Relaxed point defects in MnSn3 (P-1)

Each is one defect in a periodic cell, named by the atoms that it adds and removes. Nearby atoms may have rearranged, and its site needn't be the most stable one. Unless it was free, the lattice is the bulk crystal's, which may come from another functional.

One Mn vacancy (Mn15Sn48, net moment 3.7 μB), relaxed in r2SCAN:
63
Lattice="2.7956 10.6718 -0.5638 11.0707 0.2218 0.1437 -4.841 22.1677 -14.4953" pbc="T T T"
Mn 2.89 28.125 -13.652
Mn 8.41 28.304 -13.554
Sn 0.105 28.545 -13.592
Sn 5.632 28.673 -13.502
Mn 1.489 22.794 -13.318
Sn -1.414 23.195 -13.24
Sn 4.346 23.254 -13.206
Sn 1.742 25.592 -13.232
Sn 7.313 25.678 -13.133
Sn 5.981 20.495 -12.969
Sn 0.314 20.251 -12.935
Sn -1.058 26.196 -11.958
Sn 4.477 26.29 -11.917
Sn -2.504 20.903 -11.662
Sn 3.064 20.935 -11.597
Sn 6.309 23.232 -10.655
Sn 0.803 23.102 -10.598
Sn -0.572 17.793 -10.348
Sn 4.96 17.897 -10.257
Sn 3.508 23.805 -9.241
Sn 9.048 23.924 -9.206
Sn 2.15 18.479 -8.983
Sn -0.398 20.739 -8.987
Sn 7.683 18.597 -8.922
Sn 5.138 20.912 -8.911
Mn 2.347 21.277 -8.85
Mn 7.879 21.402 -8.787
Sn -1.744 15.433 -8.735
Sn 3.794 15.527 -8.639
Mn 1.019 15.919 -8.611
Mn 6.536 16.046 -8.522
Mn 2.492 16.976 -6.42
Mn 8.033 17.09 -6.366
Sn 5.24 17.485 -6.303
Sn 10.779 17.629 -6.244
Mn 1.059 11.652 -6.118
Mn 6.609 11.75 -6.049
Sn 3.81 12.178 -6.006
Sn 1.314 14.459 -6
Sn 9.351 12.259 -5.898
Sn 6.87 14.555 -5.948
Sn -0.073 9.102 -5.712
Sn 5.45 9.214 -5.645
Sn 4.058 15.121 -4.663
Sn 9.58 15.273 -4.618
Sn 2.639 9.81 -4.391
Sn 8.161 9.911 -4.258
Sn 5.976 12.114 -3.289
Sn 11.509 12.222 -3.24
Sn 4.6 6.814 -3.065
Sn 10.12 6.882 -2.984
Sn 8.715 12.798 -1.959
Sn 3.156 12.671 -1.949
Sn 1.774 7.367 -1.791
Sn 7.312 7.494 -1.709
Mn 1.997 10.166 -1.669
Sn 4.756 9.775 -1.55
Sn 10.318 9.844 -1.621
Mn 7.5 10.312 -1.505
Sn 3.451 4.444 -1.429
Sn 8.991 4.509 -1.383
Mn 0.665 4.817 -1.354
Mn 6.204 4.922 -1.317

One Sn vacancy (Mn16Sn47, net moment 0.5 μB), relaxed in r2SCAN:
63
Lattice="2.7956 10.6718 -0.5638 11.0707 0.2218 0.1437 -4.841 22.1677 -14.4953" pbc="T T T"
Mn 2.795 28.192 -13.596
Mn 8.353 28.337 -13.566
Sn 5.57 28.636 -13.52
Mn 1.425 22.84 -13.365
Sn -1.345 23.189 -13.378
Sn 0.017 28.39 -13.393
Mn 6.957 22.997 -13.261
Sn 4.173 23.346 -13.234
Sn 1.725 25.611 -13.196
Sn 7.426 25.771 -13.058
Sn 0.295 20.311 -12.976
Sn 5.826 20.43 -12.9
Sn 4.466 26.291 -11.91
Sn -2.52 20.814 -11.752
Sn 3.022 20.962 -11.632
Sn 0.793 23.203 -10.656
Sn 6.39 23.215 -10.529
Sn 5.051 17.606 -10.306
Sn -0.486 17.794 -10.285
Sn 3.532 23.784 -9.259
Sn 9.107 23.885 -9.179
Sn -0.304 20.743 -9.053
Sn 2.341 18.409 -9.032
Sn 7.684 18.487 -8.991
Sn 5.214 20.863 -8.906
Mn 2.428 21.233 -8.901
Mn 7.976 21.299 -8.859
Sn -1.713 15.46 -8.713
Sn 3.826 15.395 -8.597
Mn 1.059 15.899 -8.596
Mn 6.559 15.994 -8.384
Mn 2.525 16.963 -6.427
Mn 8.043 17.074 -6.281
Sn 5.257 17.534 -6.244
Sn 10.797 17.523 -6.231
Mn 1.088 11.634 -6.138
Mn 6.643 11.727 -6.117
Sn 3.853 12.067 -6.047
Sn 9.384 12.285 -5.994
Sn 1.404 14.415 -5.992
Sn 6.875 14.519 -5.874
Sn -0.086 9.099 -5.757
Sn 5.536 9.183 -5.714
Sn 4.089 15.172 -4.633
Sn 9.628 15.188 -4.554
Sn 2.668 9.753 -4.405
Sn 8.201 9.962 -4.357
Sn 6.027 12.164 -3.355
Sn 11.594 12.197 -3.262
Sn 4.616 6.694 -2.985
Sn 10.154 6.928 -2.969
Sn 3.176 12.747 -1.985
Sn 8.791 12.806 -1.997
Sn 1.85 7.365 -1.791
Sn 7.312 7.472 -1.701
Sn 4.862 9.825 -1.708
Mn 2.072 10.175 -1.658
Sn 10.404 9.856 -1.628
Mn 7.627 10.259 -1.637
Mn 0.655 4.848 -1.357
Sn 3.449 4.352 -1.28
Sn 8.956 4.565 -1.33
Mn 6.177 4.945 -1.249
